Relaxed point defects in RbI (Fm-3m)

Each is one defect in a periodic cell, named by the atoms that it adds and removes. Nearby atoms may have rearranged, and its site needn't be the most stable one. Unless it was free, the lattice is the bulk crystal's, which may come from another functional.

One I vacancy (26 I and 27 Rb atoms, charge +1), relaxed in r2SCAN+rVV10:
53
Lattice="10.9528 0 -10.9528 0 10.9528 -10.9528 10.9528 10.9528 0" pbc="T T T"
Rb 7.321 10.932 -18.254
I 10.999 10.993 -18.262
I 18.207 18.202 -18.261
Rb 21.89 18.263 -18.261
I 11.003 14.598 -14.658
I 18.21 14.599 -14.663
Rb 7.301 7.305 -14.6
I 10.958 7.291 -14.622
Rb 14.609 7.312 -14.591
Rb 3.655 10.938 -14.588
I 7.296 10.95 -14.604
Rb 10.941 10.932 -14.602
I 14.605 10.99 -14.65
Rb 7.316 14.6 -14.612
Rb 21.886 14.602 -14.605
I 14.617 18.211 -14.645
Rb 14.6 14.595 -14.367
Rb 3.652 7.317 -10.966
I 7.292 7.291 -10.955
Rb 10.938 7.315 -10.979
Rb 7.319 10.933 -10.983
Rb 14.61 10.939 -10.967
I 10.965 10.963 -10.95
I 18.25 10.963 -10.952
Rb 10.942 14.609 -10.981
Rb 18.265 14.603 -10.972
I 10.96 18.251 -10.953
I 10.993 3.654 -10.921
I 14.602 7.26 -10.912
I 3.652 10.999 -10.909
I 7.262 14.607 -10.907
I 14.606 14.607 -10.88
Rb 3.66 3.646 -7.3
I 7.237 3.64 -7.289
Rb 10.723 3.643 -7.314
I 3.652 7.231 -7.301
Rb 7.316 7.306 -7.304
I 10.996 7.26 -7.311
Rb 14.599 7.535 -7.308
Rb 3.653 10.713 -7.303
Rb 10.945 10.937 -7.309
I 7.262 10.998 -7.305
I 14.609 11.021 -7.299
Rb 7.538 14.588 -7.33
I 11.024 14.601 -7.32
I 3.65 3.651 -3.722
I 7.313 7.294 -3.664
Rb 10.928 7.307 -3.651
Rb 7.316 10.937 -3.656
I 10.965 10.958 -3.671
Rb 3.643 3.652 -0.241
Rb 7.313 7.316 -0.02
Rb 10.94 10.941 -0.021

One I vacancy (26 I and 27 Rb atoms, charge -1), relaxed in r2SCAN+rVV10:
53
Lattice="10.9528 0 -10.9528 0 10.9528 -10.9528 10.9528 10.9528 0" pbc="T T T"
Rb 14.602 14.606 -21.71
I 10.9 10.918 -18.26
Rb 14.595 11.149 -18.254
Rb 11.12 14.591 -18.276
Rb 18.074 14.615 -18.269
Rb 14.61 18.052 -18.257
I 18.298 18.275 -18.257
Rb 14.617 14.598 -14.806
I 10.947 7.294 -14.612
I 7.308 10.941 -14.602
I 14.614 10.905 -14.565
Rb 10.968 10.956 -14.627
I 10.916 14.594 -14.573
I 18.305 14.603 -14.568
Rb 10.99 18.24 -14.624
Rb 18.236 18.236 -14.624
I 14.587 18.289 -14.566
I 10.906 3.654 -10.999
I 7.306 7.302 -10.961
Rb 10.967 7.287 -10.954
I 14.611 7.344 -10.994
I 3.655 10.913 -10.991
I 10.954 10.948 -10.966
Rb 7.29 10.969 -10.955
I 18.258 10.952 -10.96
I 7.339 14.604 -11.013
Rb 10.961 14.606 -10.976
I 14.605 14.606 -10.988
I 10.951 18.258 -10.96
Rb 3.652 7.3 -10.948
Rb 0.013 10.963 -10.949
Rb 14.609 10.965 -10.945
Rb 18.248 14.604 -10.949
Rb 7.295 18.243 -10.948
I 7.315 3.654 -7.301
I 3.652 7.338 -7.299
Rb 7.293 7.306 -7.304
I 10.913 7.345 -7.316
I 7.333 10.898 -7.299
Rb 10.962 10.94 -7.311
I 14.605 10.912 -7.299
Rb 18.244 10.953 -7.305
I 10.922 14.598 -7.319
Rb 14.598 14.601 -7.303
Rb 10.958 18.247 -7.315
Rb 3.654 0 -3.655
Rb 7.301 3.649 -3.659
Rb 3.661 7.287 -3.66
I 7.32 7.305 -3.657
I 10.953 10.944 -3.658
Rb 7.296 10.96 -3.675
Rb 10.962 14.597 -3.668
I 3.659 3.651 -3.617

I in place of one Rb atom (28 I and 26 Rb atoms, charge +2), loosely relaxed in r2SCAN+rVV10:
54
Lattice="10.9528 0 -10.9528 0 10.9528 -10.9528 10.9528 10.9528 0" pbc="T T T"
I 10.969 10.98 -21.884
Rb 18.166 18.162 -21.895
I 14.576 14.582 -18.335
I 18.27 18.278 -18.313
Rb 18.252 14.609 -18.215
Rb 14.602 18.259 -18.231
Rb 10.948 7.344 -18.087
Rb 7.354 10.955 -18.091
Rb 14.562 10.952 -18.091
Rb 10.944 14.548 -18.095
I 10.943 10.935 -18.033
Rb 14.615 14.606 -14.638
Rb 18.255 18.251 -14.632
I 10.957 7.219 -14.506
Rb 10.961 10.946 -14.533
I 7.245 10.95 -14.501
I 14.688 10.952 -14.508
I 18.284 14.58 -14.533
I 10.959 14.672 -14.51
I 14.593 18.27 -14.55
I 10.954 2.915 -10.964
Rb 3.744 7.212 -10.958
I 14.579 7.334 -10.96
Rb 10.955 7.4 -10.962
I 10.946 10.949 -10.981
I 2.91 10.965 -10.967
Rb 14.488 10.957 -10.98
I 19 10.961 -10.964
Rb 10.953 14.489 -10.981
I 14.577 14.582 -10.96
Rb 7.204 3.753 -10.947
I 7.327 7.33 -10.946
Rb 7.408 10.952 -10.939
I 7.326 14.577 -10.947
I 10.958 19.008 -10.943
I 7.325 3.635 -7.361
I 10.945 7.226 -7.422
I 3.623 7.342 -7.377
I 7.241 10.955 -7.379
Rb 10.955 10.952 -7.418
I 14.67 10.955 -7.427
I 10.947 14.663 -7.418
Rb 3.649 3.659 -7.279
Rb 7.289 7.299 -7.261
I 10.972 10.945 -3.866
Rb 10.959 7.361 -3.834
Rb 14.562 10.95 -3.846
Rb 7.378 10.95 -3.805
Rb 10.959 14.533 -3.842
Rb 7.3 3.655 -3.681
Rb 3.664 7.293 -3.692
I 3.639 3.631 -3.591
I 7.336 7.326 -3.581
Rb 3.747 3.749 -0.002

I in place of one Rb atom (28 I and 26 Rb atoms, charge +4), loosely relaxed in r2SCAN+rVV10:
54
Lattice="10.9528 0 -10.9528 0 10.9528 -10.9528 10.9528 10.9528 0" pbc="T T T"
I 10.951 10.953 -18.427
I 14.564 14.568 -18.315
I 18.298 18.299 -18.31
Rb 7.289 10.951 -18.154
Rb 18.237 14.624 -18.242
Rb 14.621 18.241 -18.243
Rb 10.955 7.293 -18.143
Rb 14.608 10.949 -18.148
Rb 10.953 14.616 -18.145
I 10.965 7.287 -14.552
I 7.292 10.944 -14.557
Rb 10.954 10.949 -14.607
I 14.622 10.953 -14.552
I 10.965 14.618 -14.557
Rb 14.625 14.622 -14.63
I 18.297 14.564 -14.561
Rb 18.257 18.235 -14.63
I 14.59 18.287 -14.569
I 10.954 2.911 -10.955
Rb 7.213 3.74 -10.95
Rb 3.739 7.216 -10.954
I 7.318 7.319 -10.953
I 14.59 7.328 -10.963
Rb 10.952 7.417 -10.955
I 2.917 10.957 -10.954
Rb 7.416 10.952 -10.977
Rb 10.951 14.491 -10.957
I 7.32 14.587 -10.955
I 14.588 14.588 -10.959
I 10.948 10.953 -10.921
Rb 14.48 10.957 -10.95
I 18.999 10.955 -10.917
I 10.958 18.996 -10.948
I 7.337 3.609 -7.355
I 3.612 7.342 -7.354
I 10.951 7.29 -7.363
I 7.28 10.951 -7.368
I 14.62 10.95 -7.359
I 10.952 14.62 -7.366
Rb 3.667 3.667 -7.283
Rb 7.285 7.28 -7.281
Rb 10.954 10.955 -7.318
Rb 10.956 7.286 -3.784
Rb 7.295 10.95 -3.78
Rb 14.631 10.951 -3.784
Rb 10.959 14.619 -3.789
Rb 7.291 3.665 -3.676
Rb 3.672 7.28 -3.677
I 3.614 3.61 -3.606
I 7.334 7.35 -3.6
I 10.966 10.947 -3.485
I 0.007 0.005 0
Rb 3.743 3.747 -0.009
Rb 7.215 7.215 -0.001

I in place of one Rb atom (28 I and 26 Rb atoms, charge -2), loosely relaxed in r2SCAN+rVV10:
54
Lattice="10.9528 0 -10.9528 0 10.9528 -10.9528 10.9528 10.9528 0" pbc="T T T"
I 21.073 21.107 -21.14
Rb 14.576 10.993 -18.293
Rb 10.99 14.574 -18.314
I 14.662 14.663 -18.253
I 18.275 18.267 -18.272
I 11.172 11.172 -17.54
Rb 7.349 7.337 -14.657
I 10.974 7.284 -14.683
I 7.284 10.966 -14.658
I 18.248 14.648 -14.656
I 14.658 18.241 -14.676
I 14.598 10.945 -14.592
Rb 7.333 14.611 -14.614
I 10.949 14.593 -14.613
Rb 14.583 14.583 -14.594
Rb 18.318 10.977 -14.528
Rb 10.92 10.921 -14.237
I 11.129 17.504 -11.196
I 17.457 11.13 -11.141
I 10.941 3.685 -10.981
Rb 10.933 7.163 -10.99
I 7.264 7.265 -11.001
I 14.628 7.26 -10.997
I 3.654 10.949 -10.966
Rb 7.124 10.936 -10.959
Rb 18.277 14.524 -10.981
I 7.252 14.632 -10.972
I 14.557 14.57 -10.958
Rb 14.529 18.279 -11.004
Rb 14.158 10.895 -10.919
Rb 10.886 14.196 -10.93
I 10.648 10.68 -10.714
Rb 7.693 0.024 -7.691
Rb 0.027 7.701 -7.726
Rb 14.658 7.357 -7.369
I 7.321 3.698 -7.312
I 3.696 7.319 -7.33
Rb 7.345 7.341 -7.35
I 11.001 7.308 -7.318
I 7.302 10.992 -7.277
I 14.66 10.981 -7.284
Rb 14.624 14.623 -7.343
Rb 7.356 14.651 -7.347
I 10.982 14.678 -7.296
Rb 10.972 10.985 -7.185
I 3.683 3.679 -3.689
Rb 3.664 7.331 -3.681
I 7.315 7.304 -3.711
I 10.984 10.983 -3.717
Rb 3.624 0.011 -3.617
Rb 0.014 3.628 -3.63
Rb 10.985 7.36 -3.627
Rb 3.583 3.59 -0.021
Rb 7.666 7.673 -0.03

I in place of one Rb atom (28 I and 26 Rb atoms, charge -1, atomic moments summing to 0.7 μB), loosely relaxed in r2SCAN+rVV10:
54
Lattice="10.9528 0 -10.9528 0 10.9528 -10.9528 10.9528 10.9528 0" pbc="T T T"
I 20.677 20.605 -21.574
Rb 10.949 7.526 -18.423
Rb 7.497 10.965 -18.411
Rb 14.602 10.999 -18.273
I 18.24 18.256 -18.292
I 14.636 14.653 -18.247
I 11.062 11.088 -17.912
Rb 7.333 7.331 -14.659
I 10.965 7.291 -14.678
I 7.294 10.964 -14.668
Rb 10.96 3.628 -14.57
I 14.63 10.961 -14.581
I 10.944 14.628 -14.574
Rb 14.588 14.607 -14.591
I 18.244 14.641 -14.621
I 14.642 18.265 -14.629
Rb 10.954 10.948 -14.466
Rb 14.511 3.57 -10.954
Rb 7.327 3.782 -10.972
Rb 10.983 7.207 -10.978
Rb 3.798 7.342 -10.982
I 14.597 7.269 -10.978
I 7.383 7.369 -10.993
Rb 7.221 10.968 -10.975
I 17.765 11.276 -11.017
I 7.264 14.592 -10.966
I 14.587 14.594 -10.957
I 11.315 17.714 -11.018
I 10.922 3.69 -10.945
I 10.802 10.788 -10.878
I 3.702 10.932 -10.944
Rb 14.342 10.919 -10.934
Rb 10.898 14.304 -10.929
Rb 3.649 3.678 -7.322
I 7.304 3.693 -7.32
Rb 10.97 3.665 -7.317
I 3.677 7.335 -7.33
I 10.97 7.33 -7.288
Rb 14.609 7.347 -7.317
Rb 7.335 7.351 -7.321
I 7.32 10.984 -7.288
Rb 10.983 10.99 -7.271
I 14.674 10.984 -7.284
Rb 7.321 14.623 -7.31
I 10.957 14.68 -7.286
I 10.987 10.986 -3.762
Rb 7.31 3.649 -3.675
I 3.669 3.682 -3.662
Rb 3.649 7.327 -3.69
I 7.306 7.304 -3.675
Rb 3.628 0.025 -3.615
Rb 10.969 7.398 -3.576
Rb 7.397 10.97 -3.583
Rb 7.288 7.284 -0.054

Rb in place of one I atom (26 I and 28 Rb atoms, charge +2), loosely relaxed in r2SCAN+rVV10:
54
Lattice="10.9528 0 -10.9528 0 10.9528 -10.9528 10.9528 10.9528 0" pbc="T T T"
Rb 18.314 18.311 -21.882
Rb 13.589 13.545 -19.247
Rb 10.945 7.309 -18.224
Rb 7.309 10.945 -18.225
I 11.189 11.193 -18.242
I 18.229 18.228 -18.219
I 14.63 11.043 -14.673
I 11.047 14.625 -14.665
Rb 10.959 3.68 -14.58
I 11.006 7.326 -14.58
Rb 7.35 7.351 -14.551
Rb 3.681 10.95 -14.59
I 7.324 11.006 -14.581
Rb 18.309 10.971 -14.553
I 18.24 14.636 -14.617
I 14.644 18.233 -14.624
Rb 10.976 18.315 -14.552
Rb 10.967 10.977 -14.535
Rb 14.649 14.643 -14.39
Rb 3.69 7.32 -10.953
Rb 14.64 10.941 -10.973
Rb 10.945 14.639 -10.964
I 14.609 14.604 -10.973
Rb 7.329 3.689 -10.947
I 14.643 7.245 -10.871
I 7.334 7.329 -10.898
Rb 10.983 7.368 -10.935
Rb 7.372 10.978 -10.934
I 11.005 11.005 -10.921
I 18.29 11.01 -10.902
I 7.246 14.635 -10.861
I 11.014 18.287 -10.902
I 11.225 3.669 -10.676
I 3.672 11.201 -10.695
Rb 14.413 14.404 -7.489
I 6.935 3.634 -7.307
I 3.634 6.926 -7.311
I 11.032 7.236 -7.274
Rb 7.304 7.304 -7.272
Rb 14.637 7.498 -7.265
Rb 10.929 10.932 -7.275
I 14.594 10.916 -7.305
I 7.224 11.037 -7.269
Rb 7.508 14.639 -7.255
I 10.925 14.595 -7.295
Rb 10.252 3.809 -7.139
Rb 3.803 10.237 -7.14
I 3.639 3.636 -4.002
Rb 7.309 3.678 -3.638
Rb 3.679 7.305 -3.643
I 7.318 7.314 -3.638
I 11.004 10.998 -3.624
Rb 3.812 3.808 -0.676
Rb 10.932 10.929 -0.029

Rb in place of one I atom (26 I and 28 Rb atoms, charge +1, atomic moments summing to 0.3 μB), relaxed in r2SCAN+rVV10:
54
Lattice="10.9528 0 -10.9528 0 10.9528 -10.9528 10.9528 10.9528 0" pbc="T T T"
Rb 18.305 18.301 -21.88
Rb 13.637 13.628 -19.212
Rb 10.949 7.324 -18.221
Rb 7.329 10.943 -18.22
I 11.108 11.104 -18.216
Rb 18.247 14.633 -18.22
Rb 14.638 18.241 -18.221
I 18.287 18.283 -18.231
Rb 10.949 3.682 -14.574
Rb 7.326 7.323 -14.58
I 10.991 7.331 -14.574
Rb 3.684 10.946 -14.573
I 7.329 10.989 -14.576
I 14.634 10.957 -14.571
Rb 18.303 10.976 -14.554
I 10.961 14.633 -14.569
Rb 14.639 14.636 -14.608
I 18.287 14.625 -14.571
Rb 10.978 18.301 -14.554
I 14.629 18.284 -14.572
Rb 10.989 10.986 -14.538
I 14.619 14.616 -11.071
Rb 7.33 3.683 -10.957
Rb 3.686 7.328 -10.956
I 7.331 7.328 -10.916
I 14.635 7.333 -10.946
Rb 10.989 7.365 -10.917
Rb 7.367 10.987 -10.917
I 11.007 11.005 -10.897
Rb 14.645 10.974 -10.929
I 18.285 11.002 -10.9
I 7.338 14.632 -10.944
Rb 10.978 14.645 -10.929
I 11.005 18.288 -10.902
I 11.114 3.684 -10.787
I 3.687 11.109 -10.79
Rb 14.403 14.396 -7.5
I 6.993 3.633 -7.315
I 3.637 6.986 -7.316
Rb 7.296 7.291 -7.284
I 10.96 7.33 -7.271
I 14.616 10.826 -7.288
I 7.331 10.957 -7.271
Rb 10.974 10.971 -7.259
I 10.832 14.612 -7.287
Rb 10.379 3.845 -7.103
Rb 3.847 10.368 -7.102
I 3.637 3.633 -3.952
Rb 7.295 3.665 -3.657
Rb 3.668 7.292 -3.657
I 7.311 7.307 -3.643
I 11.004 11.001 -3.617
Rb 3.851 3.846 -0.563
Rb 10.943 10.934 -0.009

One interstitial I atom (65 I and 64 Rb atoms, charge +1), relaxed in r2SCAN+rVV10:
129
Lattice="-14.6037 0 14.6037 0 14.6037 14.6037 -14.6037 14.6037 0" pbc="T T T"
Rb -10.952 14.063 3.302
Rb -7.231 3.648 3.649
I -3.547 3.653 3.65
Rb -7.281 10.901 3.649
I -14.537 14.588 3.594
I -7.28 7.281 3.688
Rb -3.628 7.302 3.679
I -10.955 10.666 3.657
I -10.954 14.878 7.026
Rb -14.647 14.665 7.242
I -7.28 3.687 7.28
Rb -3.627 3.678 7.301
Rb -14.6 7.341 7.34
Rb -7.308 7.339 7.34
I -3.654 7.327 7.325
Rb -18.247 10.98 7.304
I -14.58 11.021 7.299
Rb -10.954 11.005 7.281
I -7.328 11.019 7.297
I -18.261 14.633 7.273
I -14.536 18.315 7.317
I -10.955 7.377 7.38
Rb -0.026 7.358 7.354
Rb -10.953 18.607 7.83
I -10.951 3.665 10.661
Rb -7.28 3.65 10.901
I -10.953 10.947 10.946
I -21.912 14.612 10.916
Rb -18.252 14.604 10.926
I -14.581 14.614 10.887
Rb -10.953 14.615 10.897
I -7.325 14.614 10.887
Rb -18.247 7.304 10.981
I -14.58 7.302 11.023
Rb -10.954 7.286 11.01
I -7.329 7.299 11.02
Rb -21.905 10.956 10.952
I -18.252 10.954 10.955
Rb -14.609 10.959 10.956
Rb -7.297 10.957 10.955
I -3.654 10.954 10.953
Rb -0.002 10.956 10.952
I -18.253 18.255 10.952
Rb -14.626 18.266 10.999
Rb -7.28 18.265 11.001
Rb -18.264 21.908 10.976
I -14.605 21.903 10.983
Rb -10.953 21.938 11.132
I -10.953 18.243 11.229
Rb -10.954 3.315 14.06
I -25.559 14.411 14.4
Rb -21.878 14.549 14.547
I -10.954 14.519 14.528
Rb -0.03 14.549 14.547
I -14.539 3.595 14.587
I -18.262 7.27 14.634
I -21.916 10.916 14.61
Rb -18.254 10.925 14.604
I -14.58 10.888 14.612
Rb -10.954 10.894 14.613
I -7.328 10.889 14.611
I -18.249 14.579 14.578
Rb -14.599 14.568 14.567
Rb -7.307 14.567 14.567
I -3.658 14.58 14.578
I -21.972 18.199 14.588
Rb -18.28 18.231 14.603
I -14.626 18.217 14.62
I -7.281 18.216 14.622
Rb -3.627 18.226 14.604
I -18.25 21.881 14.627
Rb -14.603 21.865 14.64
Rb -7.303 21.863 14.64
Rb -10.954 25.387 14.581
Rb -18.258 25.532 14.603
I -14.597 25.521 14.609
Rb -14.644 7.245 14.666
Rb -10.954 18.164 14.734
Rb -21.864 21.85 14.663
I -10.954 21.795 14.718
I -10.953 7.024 14.884
I -25.554 19.254 17.247
I -10.953 11.229 18.242
I -21.97 14.585 18.196
Rb -18.277 14.604 18.225
I -14.622 14.62 18.217
I -7.281 14.621 18.218
Rb -3.628 14.605 18.227
Rb -10.952 14.733 18.173
I -14.537 7.318 18.312
I -18.253 10.953 18.255
Rb -14.626 11 18.263
Rb -7.281 11 18.262
I -10.951 18.249 18.251
Rb -29.148 18.254 18.253
Rb -21.953 18.253 18.255
I -18.343 18.255 18.254
Rb -14.666 18.253 18.253
Rb -10.954 21.769 18.344
I -21.971 21.921 18.311
Rb -18.276 21.907 18.278
I -14.624 21.883 18.29
Rb -14.628 25.507 18.252
I -18.258 25.557 18.256
Rb -10.952 7.829 18.604
I -25.553 17.241 19.26
Rb -21.864 14.665 21.846
I -10.954 14.721 21.799
Rb -10.952 18.346 21.766
Rb -18.263 10.982 21.907
I -14.603 10.99 21.898
Rb -10.952 11.135 21.937
I -18.249 14.636 21.871
Rb -14.603 14.645 21.865
Rb -7.304 14.644 21.865
I -21.973 18.314 21.922
Rb -18.278 18.285 21.906
I -14.624 18.292 21.885
I -18.253 21.931 21.93
I -21.906 25.593 21.9
Rb -21.88 21.961 21.958
I -25.557 22.133 22.13
Rb -10.954 14.581 25.387
Rb -18.257 14.604 25.527
I -14.598 14.612 25.522
Rb -14.625 18.254 25.506
I -18.257 18.256 25.557
I -21.906 21.903 25.588
I -25.556 25.558 25.556

One Rb vacancy (64 I and 63 Rb atoms, charge -1), relaxed in r2SCAN+rVV10:
127
Lattice="-14.6037 0 14.6037 0 14.6037 14.6037 -14.6037 14.6037 0" pbc="T T T"
Rb -3.592 3.592 0
Rb -7.302 7.302 0
Rb -11.013 11.015 0
Rb -14.604 11.009 3.595
Rb -18.19 14.604 3.592
Rb -11.023 14.601 3.592
I -3.665 3.666 3.666
I -7.301 7.302 3.652
I -10.939 10.932 3.665
I -14.59 14.605 3.8
Rb -7.301 0 7.302
I -7.302 3.651 7.302
Rb -14.604 7.302 7.302
I -10.952 7.302 7.302
Rb -7.302 7.302 7.302
I -3.652 7.302 7.301
Rb 0 7.302 7.302
I -14.604 10.944 7.297
Rb -18.247 10.96 7.296
Rb -10.96 10.96 7.295
I -7.302 10.952 7.302
I -18.263 14.604 7.295
Rb -14.604 14.604 7.306
I -10.945 14.604 7.297
Rb -7.303 14.604 7.301
Rb -18.247 18.247 7.295
Rb -10.96 18.246 7.295
I -14.604 18.262 7.296
I -10.938 3.669 10.939
I -14.604 7.297 10.945
Rb -14.604 10.947 10.946
I -3.666 10.938 10.937
I -21.911 14.604 10.947
Rb -18.261 14.604 10.945
Rb -10.946 14.604 10.946
I -7.296 14.604 10.945
Rb -14.604 18.263 10.946
I -10.95 18.257 10.95
I -14.603 21.912 10.944
Rb -11.01 0.001 11.012
Rb -14.604 3.593 11.011
Rb -18.247 7.295 10.96
Rb -10.96 7.297 10.96
I -7.302 7.302 10.952
I -18.258 10.95 10.951
Rb -21.913 10.96 10.96
I -10.95 10.95 10.95
Rb -7.296 10.961 10.96
Rb 0 11.015 11.012
I -14.604 14.604 10.959
Rb -21.913 18.248 10.96
Rb -7.296 18.247 10.96
I -18.257 18.257 10.95
Rb -18.247 21.912 10.96
Rb -10.961 21.914 10.961
Rb -11.011 3.593 14.604
I -14.604 3.799 14.603
I -18.263 7.296 14.604
Rb -14.604 7.305 14.604
I -10.945 7.297 14.604
Rb -7.302 7.301 14.604
I -21.912 10.948 14.604
Rb -18.262 10.946 14.604
Rb -10.947 10.946 14.603
I -7.298 10.944 14.604
I -14.604 10.958 14.604
Rb -3.595 11.01 14.603
I -25.446 14.613 14.601
Rb -21.903 14.604 14.604
I -18.249 14.604 14.604
Rb -14.604 14.604 14.604
I -10.959 14.604 14.604
Rb -7.306 14.604 14.603
I -3.799 14.602 14.604
I -14.604 18.248 14.604
I -21.911 18.26 14.604
Rb -18.261 18.262 14.604
Rb -10.946 18.263 14.604
I -7.296 18.263 14.604
I -18.264 21.911 14.604
Rb -14.604 21.901 14.604
I -10.945 21.912 14.603
I -14.606 25.407 14.605
Rb -14.603 3.594 18.195
Rb -18.247 7.294 18.247
Rb -10.96 7.292 18.247
Rb -21.913 10.96 18.247
Rb -7.296 10.961 18.247
I -14.604 14.604 18.248
Rb -21.913 18.246 18.247
Rb -7.295 18.247 18.247
Rb -18.247 21.912 18.247
Rb -10.961 21.909 18.247
I -14.603 7.296 18.263
I -18.257 10.95 18.257
Rb -14.604 10.946 18.262
I -10.951 10.95 18.257
I -21.914 14.603 18.26
Rb -18.263 14.604 18.261
Rb -10.945 14.604 18.262
I -7.295 14.604 18.263
I -25.541 18.266 18.271
I -18.258 18.257 18.257
Rb -14.604 18.262 18.261
I -10.95 18.257 18.257
I -21.906 21.905 18.255
I -14.604 21.911 18.263
I -18.27 25.541 18.27
I -14.604 10.945 21.912
Rb -18.247 10.96 21.912
Rb -10.961 10.961 21.912
I -18.264 14.604 21.91
Rb -14.604 14.604 21.901
I -10.945 14.604 21.911
Rb -18.247 18.247 21.911
Rb -10.961 18.247 21.913
I -21.906 18.255 21.906
I -14.604 18.263 21.911
I -25.556 21.906 21.905
Rb -21.905 21.906 21.905
I -18.256 21.906 21.906
I -21.906 25.556 21.906
I -14.603 14.608 25.405
I -18.27 18.27 25.541
I -25.541 25.544 25.54
Rb -18.195 14.604 25.614
I -21.906 21.906 25.556
